Relaxed structures from a DFT study of SiH2Cl adsorbed on Ru(0001)

They can include metastable forms and reference structures, such as a clean host or a free molecule. Learned potentials proposed many of the starting structures, and made any amorphous part.

A slab (ClH2Ru64Si), relaxed in rev-vdW-DF2 with the first 32 atoms held:
68
Lattice="10.8425 0 0 -5.4212 9.3898 0 0 0 22.5" pbc="T T F"
Ru 0 1.565 6
Ru 2.711 1.565 6
Ru 5.421 1.565 6
Ru 8.132 1.565 6
Ru -1.355 3.912 6
Ru 1.355 3.912 6
Ru 4.066 3.912 6
Ru 6.777 3.912 6
Ru -2.711 6.26 6
Ru 0 6.26 6
Ru 2.711 6.26 6
Ru 5.421 6.26 6
Ru -4.066 8.607 6
Ru -1.355 8.607 6
Ru 1.355 8.607 6
Ru 4.066 8.607 6
Ru 1.355 0.783 8.138
Ru 4.066 0.783 8.138
Ru 6.777 0.783 8.138
Ru 9.487 0.783 8.138
Ru 0 3.13 8.138
Ru 2.711 3.13 8.138
Ru 5.421 3.13 8.138
Ru 8.132 3.13 8.138
Ru -1.355 5.477 8.138
Ru 1.355 5.477 8.138
Ru 4.066 5.477 8.138
Ru 6.777 5.477 8.138
Ru -2.711 7.825 8.138
Ru 0 7.825 8.138
Ru 2.711 7.825 8.138
Ru 5.421 7.825 8.138
Ru 4.069 3.898 10.242
Ru 0.003 1.565 10.281
Ru 2.715 1.558 10.275
Ru 5.433 1.559 10.28
Ru 8.136 1.558 10.262
Ru -1.348 3.911 10.263
Ru 1.365 3.909 10.278
Ru 6.781 3.909 10.265
Ru 2.721 6.25 10.265
Ru -2.7 6.254 10.274
Ru 0.012 6.257 10.276
Ru 5.427 6.263 10.251
Ru -4.059 8.606 10.271
Ru -1.349 8.601 10.279
Ru 1.354 8.609 10.254
Ru 4.082 8.604 10.263
Ru 1.353 0.781 12.333
Ru 4.073 0.783 12.332
Ru 6.766 0.799 12.332
Ru 9.501 0.804 12.329
Ru -0.011 3.111 12.324
Ru 2.722 3.104 12.326
Ru 5.424 3.139 12.326
Ru 8.133 3.13 12.33
Ru -1.376 5.481 12.324
Ru 6.777 5.475 12.327
Ru -2.711 7.819 12.329
Ru -0.031 7.845 12.327
Ru 5.448 7.831 12.334
Ru 4.111 5.445 12.362
Ru 1.323 5.456 12.384
Ru 2.705 7.889 12.409
H 2.532 8.142 14.077
Si 3.259 6.488 14.269
Cl 1.354 5.506 14.894
H 3.796 6.8 15.629

A slab (ClH2Ru64Si), relaxed in rev-vdW-DF2 with the first 32 atoms held:
68
Lattice="10.8425 0 0 -5.4212 9.3898 0 0 0 22.5" pbc="T T F"
Ru 0 1.565 6
Ru 2.711 1.565 6
Ru 5.421 1.565 6
Ru 8.132 1.565 6
Ru -1.355 3.912 6
Ru 1.355 3.912 6
Ru 4.066 3.912 6
Ru 6.777 3.912 6
Ru -2.711 6.26 6
Ru 0 6.26 6
Ru 2.711 6.26 6
Ru 5.421 6.26 6
Ru -4.066 8.607 6
Ru -1.355 8.607 6
Ru 1.355 8.607 6
Ru 4.066 8.607 6
Ru 1.355 0.783 8.138
Ru 4.066 0.783 8.138
Ru 6.777 0.783 8.138
Ru 9.487 0.783 8.138
Ru 0 3.13 8.138
Ru 2.711 3.13 8.138
Ru 5.421 3.13 8.138
Ru 8.132 3.13 8.138
Ru -1.355 5.477 8.138
Ru 1.355 5.477 8.138
Ru 4.066 5.477 8.138
Ru 6.777 5.477 8.138
Ru -2.711 7.825 8.138
Ru 0 7.825 8.138
Ru 2.711 7.825 8.138
Ru 5.421 7.825 8.138
Ru 0.002 1.562 10.266
Ru 2.721 1.562 10.269
Ru 5.429 1.558 10.261
Ru 8.134 1.558 10.265
Ru -1.348 3.913 10.273
Ru 1.363 3.912 10.261
Ru 4.071 3.91 10.272
Ru 6.782 3.914 10.263
Ru -2.698 6.255 10.257
Ru 0.014 6.258 10.279
Ru 2.708 6.261 10.277
Ru 5.423 6.253 10.258
Ru -4.06 8.6 10.264
Ru -1.349 8.601 10.265
Ru 1.363 8.596 10.273
Ru 4.071 8.601 10.266
Ru 6.778 0.747 12.329
Ru 1.357 0.772 12.323
Ru 4.064 0.757 12.344
Ru 9.494 0.758 12.343
Ru 0.026 3.13 12.343
Ru 2.691 3.13 12.345
Ru -1.337 5.499 12.333
Ru 1.359 5.468 12.331
Ru 4.057 5.498 12.332
Ru -2.713 7.823 12.326
Ru 0.003 7.829 12.327
Ru 2.716 7.831 12.329
Ru 5.427 7.822 12.326
Ru 5.374 3.09 12.409
Ru 8.184 3.095 12.406
Ru 6.783 5.562 12.373
H 4.077 2.362 13.463
H 9.471 2.362 13.462
Si 6.778 3.957 14.092
Cl 6.778 3.918 16.148

A slab (ClH2Ru64Si), relaxed in rev-vdW-DF2 with the first 32 atoms held:
68
Lattice="10.8425 0 0 -5.4212 9.3898 0 0 0 22.5" pbc="T T F"
Ru 0 1.565 6
Ru 2.711 1.565 6
Ru 5.421 1.565 6
Ru 8.132 1.565 6
Ru -1.355 3.912 6
Ru 1.355 3.912 6
Ru 4.066 3.912 6
Ru 6.777 3.912 6
Ru -2.711 6.26 6
Ru 0 6.26 6
Ru 2.711 6.26 6
Ru 5.421 6.26 6
Ru -4.066 8.607 6
Ru -1.355 8.607 6
Ru 1.355 8.607 6
Ru 4.066 8.607 6
Ru 1.355 0.783 8.138
Ru 4.066 0.783 8.138
Ru 6.777 0.783 8.138
Ru 9.487 0.783 8.138
Ru 0 3.13 8.138
Ru 2.711 3.13 8.138
Ru 5.421 3.13 8.138
Ru 8.132 3.13 8.138
Ru -1.355 5.477 8.138
Ru 1.355 5.477 8.138
Ru 4.066 5.477 8.138
Ru 6.777 5.477 8.138
Ru -2.711 7.825 8.138
Ru 0 7.825 8.138
Ru 2.711 7.825 8.138
Ru 5.421 7.825 8.138
Ru 1.35 8.61 10.234
Ru 0.008 1.553 10.269
Ru 2.714 1.563 10.281
Ru 5.432 1.565 10.28
Ru 8.144 1.554 10.275
Ru -1.344 3.906 10.269
Ru 1.369 3.912 10.269
Ru 4.074 3.896 10.254
Ru 6.782 3.913 10.273
Ru -2.709 6.255 10.273
Ru 0.016 6.255 10.275
Ru 2.711 6.257 10.255
Ru 5.435 6.252 10.257
Ru -4.048 8.608 10.254
Ru -1.35 8.598 10.279
Ru 4.068 8.608 10.255
Ru 1.369 0.8 12.33
Ru 4.073 0.778 12.332
Ru 6.789 0.782 12.327
Ru 9.49 0.807 12.341
Ru 0.01 3.124 12.332
Ru 2.703 3.109 12.33
Ru 5.44 3.105 12.331
Ru 8.137 3.124 12.329
Ru 6.829 5.447 12.333
Ru -1.347 5.476 12.329
Ru 1.335 5.463 12.341
Ru -2.68 7.821 12.331
Ru 0.007 7.815 12.327
Ru 4.084 5.42 12.409
Ru 2.682 7.841 12.357
Ru 5.48 7.838 12.409
H 4.259 5.245 14.081
Si 3.995 7.083 14.13
H 5.718 7.773 14.081
Cl 3.95 7.109 16.185
